Relaxed structures: KAg3CdC6N6

One point defect at a time was put into KAg3CdC6N6: C vacancy; Cd interstitial; H interstitial. The perfect cell has 34 atoms. Its lattice was held, and the atoms relaxed.

KAg3CdC6N6 (P312), relaxed in r2SCAN (doubtful: it relaxed to a cell whose proportions differ from the given one's by over 8%):
{"group": "P312", "cell": {"a": 6.79, "c": 8.457}, "sites": [["Ag", "3k", 0.3474, 0.1737, 0.5], ["C", "6l", 0.3384, 0.0227, 0.2892], ["Cd", "1c", "1/3", "2/3", 0], ["K", "1a", 0, 0, 0], ["N", "6l", 0.0648, 0.3928, 0.1692]]}

A neutral C vacancy in KAg3CdC6N6 (P312), 34-atom cell, spin-polarized, relaxed in HSE06:
33
Lattice="7.1993 0 0 -3.5996 6.2347 0 0 0 16.4227" pbc="T T T"
K -0.057 0.146 0.093
Cd -0.073 4.359 0.156
N -0.939 2.581 1.5
N 1.904 4.352 1.49
N -0.999 5.792 1.703
C 5.879 2.034 2.446
C 2.539 4.209 2.448
Ag 2.049 0.507 3.436
Ag 5.315 1.018 4.151
Ag 3.645 4.022 4.18
C 1.414 1.403 5.181
C 1.226 6.168 5.837
C 4.746 3.996 5.925
N 1.026 1.843 6.181
N 0.98 5.551 6.782
N -1.819 4.064 6.89
K 0.043 0.048 8.046
Cd -0.07 4.286 8.346
N -0.755 2.476 9.597
N 1.866 4.262 9.629
N -1.069 5.829 9.741
C 6.038 1.99 10.566
C 2.497 4.225 10.598
C 2.273 0.188 10.7
Ag 5.401 1.128 12.328
Ag 1.759 1.196 12.429
Ag 3.566 4.229 12.359
C 4.841 0.227 14.095
C 4.64 4.332 14.112
C 1.161 2.164 14.151
N 0.786 2.698 15.106
N -1.952 4.437 15.09
N 0.966 5.925 15.082

A neutral C vacancy in KAg3CdC6N6 (P312), 34-atom cell, spin-polarized, relaxed in PBEsol (doubtful: it relaxed to a cell whose proportions differ from the given one's by over 8%):
33
Lattice="6.7535 0 0 -3.3767 5.8487 0 0 0 16.7789" pbc="T T T"
K 0.013 0.166 0.115
Cd -0.09 4.135 0.176
N -0.976 2.412 1.507
N 1.817 4.069 1.518
N -0.997 5.485 1.813
C 5.406 1.897 2.488
C 2.427 3.942 2.507
Ag 1.907 0.451 3.574
Ag 4.862 0.935 4.186
Ag 3.505 3.768 4.215
C 1.322 1.333 5.316
C 1.12 5.784 5.911
C 4.464 3.702 6
N 0.98 1.787 6.34
N 0.939 5.225 6.92
N -1.737 3.738 7.029
K 0.045 0.032 8.215
Cd -0.047 3.983 8.512
N -0.757 2.262 9.828
N 1.844 3.945 9.808
N -0.99 5.508 9.935
C 2.41 3.901 10.83
C 2.16 0.212 10.94
C 5.618 1.851 10.855
Ag 5.023 1.118 12.647
Ag 3.371 3.889 12.612
Ag 1.706 1.16 12.68
C 4.522 0.302 14.432
C 1.148 2.043 14.423
C 4.338 4.024 14.386
N 0.799 2.524 15.429
N -1.869 4.141 15.411
N 0.897 5.662 15.464

A neutral C vacancy in KAg3CdC6N6 (P312), 34-atom cell, spin-polarized, relaxed in r2SCAN (doubtful: it relaxed to a cell whose proportions differ from the given one's by over 8%):
33
Lattice="6.7902 0 0 -3.3951 5.8805 0 0 0 16.9138" pbc="T T T"
K -0.037 0.259 0.076
Cd -0.171 4.254 0.186
N -1.001 2.513 1.524
N 1.753 4.171 1.508
N -1.089 5.645 1.959
C 5.458 1.977 2.5
C 2.362 4.037 2.489
Ag 1.829 0.634 3.785
Ag 4.958 0.99 4.231
Ag 3.449 3.856 4.223
C 1.284 1.544 5.595
C 4.487 3.757 5.996
C 1.201 5.855 5.982
N 0.972 2.022 6.611
N -1.714 3.752 6.996
N 1.032 5.282 6.977
Cd 0.111 3.737 8.411
K -3.244 5.758 8.37
N 1.944 3.787 9.839
N -0.745 2.136 9.854
N -0.882 5.341 10.007
C 5.664 1.751 10.881
C 2.471 3.806 10.874
C 2.248 0.028 10.988
Ag 1.713 1.049 12.723
Ag 5.044 1.05 12.715
Ag 3.397 3.892 12.71
C 1.114 2.03 14.46
C 4.327 4.072 14.537
C 4.5 0.304 14.554
N 0.765 2.545 15.444
N -1.94 4.205 15.565
N 0.828 5.748 15.595

A neutral Cd interstitial in KAg3CdC6N6 (P312), 34-atom cell, relaxed in HSE06:
{"group": "P312", "cell": {"a": 7.199, "c": 16.423}, "sites": [["Ag", "3j", 0.3421, 0.171, 0], ["Ag", "3k", 0.3488, 0.1744, 0.5], ["C", "6l", 0.3347, 0.0284, 0.8894], ["C", "6l", 0.3378, 0.0161, 0.3948], ["Cd", "1c", "1/3", "2/3", 0], ["Cd", "2h", "1/3", "2/3", 0.2502], ["K", "2g", 0, 0, 0.2558], ["N", "6l", 0.0633, 0.3883, 0.83], ["N", "6l", 0.0779, 0.4027, 0.336]]}

A neutral Cd interstitial in KAg3CdC6N6 (P312), 34-atom cell, relaxed in PBEsol (doubtful: it relaxed to a cell whose proportions differ from the given one's by over 8%):
{"group": "P312", "cell": {"a": 6.753, "c": 16.779}, "sites": [["Ag", "3j", 0.3475, 0.1738, 0], ["Ag", "3k", 0.3563, 0.1781, 0.5], ["C", "6l", 0.3387, 0.0304, 0.8927], ["C", "6l", 0.3436, 0.0241, 0.3958], ["Cd", "1c", "1/3", "2/3", 0], ["Cd", "2h", "1/3", "2/3", 0.2496], ["K", "2g", 0, 0, 0.2547], ["N", "6l", 0.056, 0.3852, 0.8312], ["N", "6l", 0.0661, 0.3969, 0.3352]]}

A neutral Cd interstitial in KAg3CdC6N6 (P312), 34-atom cell, relaxed in r2SCAN (doubtful: it relaxed to a cell whose proportions differ from the given one's by over 8%):
{"group": "P312", "cell": {"a": 6.79, "c": 16.914}, "sites": [["Ag", "3j", 0.3437, 0.1719, 0], ["Ag", "3k", 0.3492, 0.1746, 0.5], ["C", "6l", 0.3377, 0.0347, 0.8907], ["C", "6l", 0.341, 0.0225, 0.3951], ["Cd", "1c", "1/3", "2/3", 0], ["Cd", "2h", "1/3", "2/3", 0.2494], ["K", "2g", 0, 0, 0.2554], ["N", "6l", 0.0531, 0.3832, 0.8308], ["N", "6l", 0.0649, 0.3967, 0.3352]]}

A neutral H interstitial in KAg3CdC6N6 (P312), 34-atom cell, spin-polarized, relaxed in HSE06:
35
Lattice="7.1993 0 0 -3.5996 6.2347 0 0 0 16.4227" pbc="T T T"
K -3.561 6.184 0.007
N -0.83 2.434 1.397
N 1.925 4.182 1.382
N -0.956 5.708 1.377
C 2.428 0.074 2.342
C 5.981 1.909 2.353
C 2.544 4.1 2.355
Ag 5.325 0.994 4.081
Ag 2.017 1.096 4.079
Ag 3.603 4.04 4.118
C 1.402 2.016 5.817
C 4.716 4.099 5.848
C 1.266 6.22 5.802
N 1.016 2.529 6.779
N -1.851 4.163 6.815
N 0.727 6.082 6.91
H 3.744 0.624 7.259
K -3.574 6.216 8.114
Cd 0.066 4.142 8.169
N -0.986 5.785 9.543
N -0.797 2.475 9.583
N 1.956 4.253 9.556
C 2.382 0.101 10.534
C 6.022 1.968 10.55
C 2.567 4.165 10.534
Ag 1.903 1.034 12.298
Ag 5.422 1.044 12.289
Ag 3.639 4.087 12.286
C 4.911 0.048 14.015
C 1.302 1.937 14.041
C 4.734 4.123 14.024
N 0.914 2.439 15.006
N -1.834 4.187 14.99
N 1.053 5.69 14.974
Cd 0.039 4.103 16.416

A neutral H interstitial in KAg3CdC6N6 (P312), 34-atom cell, spin-polarized, relaxed in r2SCAN (doubtful: it relaxed to a cell whose proportions differ from the given one's by over 8%):
35
Lattice="6.7902 0 0 -3.3951 5.8805 0 0 0 16.9138" pbc="T T T"
Cd 0.05 3.859 0
N -0.836 2.242 1.425
N 1.899 3.892 1.416
N -0.902 5.44 1.419
C 2.265 0.083 2.43
C 5.607 1.762 2.425
C 2.46 3.83 2.43
Ag 4.982 0.939 4.2
Ag 1.86 1.022 4.204
Ag 3.443 3.77 4.226
C 4.552 0.032 5.97
C 1.311 1.888 5.978
C 4.437 3.829 6.014
N 1.025 2.358 7.002
N -1.811 3.866 7.042
N 0.687 5.842 7.118
H 3.537 0.767 7.471
K -3.384 5.868 8.341
Cd 0.063 3.922 8.427
N 1.908 3.982 9.848
N -0.94 5.551 9.806
N -0.815 2.294 9.861
C 2.25 0.149 10.844
C 5.636 1.837 10.873
C 2.457 3.908 10.868
Ag 1.819 0.988 12.656
Ag 5.09 0.99 12.656
Ag 3.439 3.83 12.659
C 4.625 0.08 14.431
C 1.28 1.805 14.448
C 4.444 3.851 14.44
N 0.998 5.433 15.438
N 0.943 2.253 15.464
N -1.782 3.898 15.453
K -3.349 5.82 16.904
